Trigonal K2IrF6 from first principles

K2IrF6 was derived from Ag2IrF6 (P-31m; itself a constructed crystal) by replacing Ag by K.

Structure relaxed by r2SCAN in our DFT code. Also run on that structure: the hybrid HSE06 (VASP). Relaxed separately: PBEsol (our DFT code).

Computing times, on virtual CPUs of a shared AMD EPYC server
Method | k-points | One run
r2SCAN (our DFT code) | 7×7×6 | 68 s on 1 CPU
PBEsol (our DFT code) | 7×7×6 | 48 s on 1 CPU
r2SCAN (our DFT code, second run) | 7×7×6 | 55 s on 1 CPU
HSE06 (VASP) | 6×6×6 | not given
HSE06 (our DFT code) | 7×7×6 | 88 s on 8 CPUs
One run is the wall time to compute the 9-atom cell from scratch, at fixed geometry with those k-points, plus any analysis of its bands, orbitals and charges, which differs between methods. HSE06 (VASP) takes its exact exchange from every second k-point along each axis.

A machine-learned potential finds that this structure, once disturbed, distorts and gains at least 34 meV per atom. Spin-orbit coupling is left out of the properties listed below, though the crystal holds Ir. Bulk K2IrF6 was computed with parallel spins. At its relaxed geometry under PBEsol, the lower of two antiparallel starts ends within 15 meV per magnetic atom, so the true order is left open.

Property | Method and value
Band gap (eV) | r2SCAN gives 0.50, HSE06 gives 2.07, PBEsol gives 0.00
Formation energy (eV/atom) | r2SCAN gives −2.364, PBEsol gives −2.139
Spin moment per atom (μB) | r2SCAN gives 0.11, HSE06 gives 0.11, PBEsol gives 0.11
Volume per atom (Å³) | r2SCAN gives 17.32, PBEsol gives 17.25
Bulk modulus (GPa) | PBEsol gives 32

In r2SCAN the valence edge is mainly Ir d and F p; the conduction edge is mainly Ir d and F p.

At 0 K, r2SCAN finds it unstable, with imaginary vibration at the zone centre (down to 56i cm⁻¹).

The crystal is trigonal (P-31m). Its primitive cell in fractional coordinates:
a, b, c = 6.103, 6.103, 4.831 Å; α, β, γ = 90°, 90°, 120°
F 0.265 0 0.2751
F 0.735 0 0.7249
F 0 0.265 0.2751
F 0 0.735 0.7249
F 0.735 0.735 0.2751
F 0.265 0.265 0.7249
K 0.3333 0.6667 0
K 0.6667 0.3333 0
Ir 0 0 0.5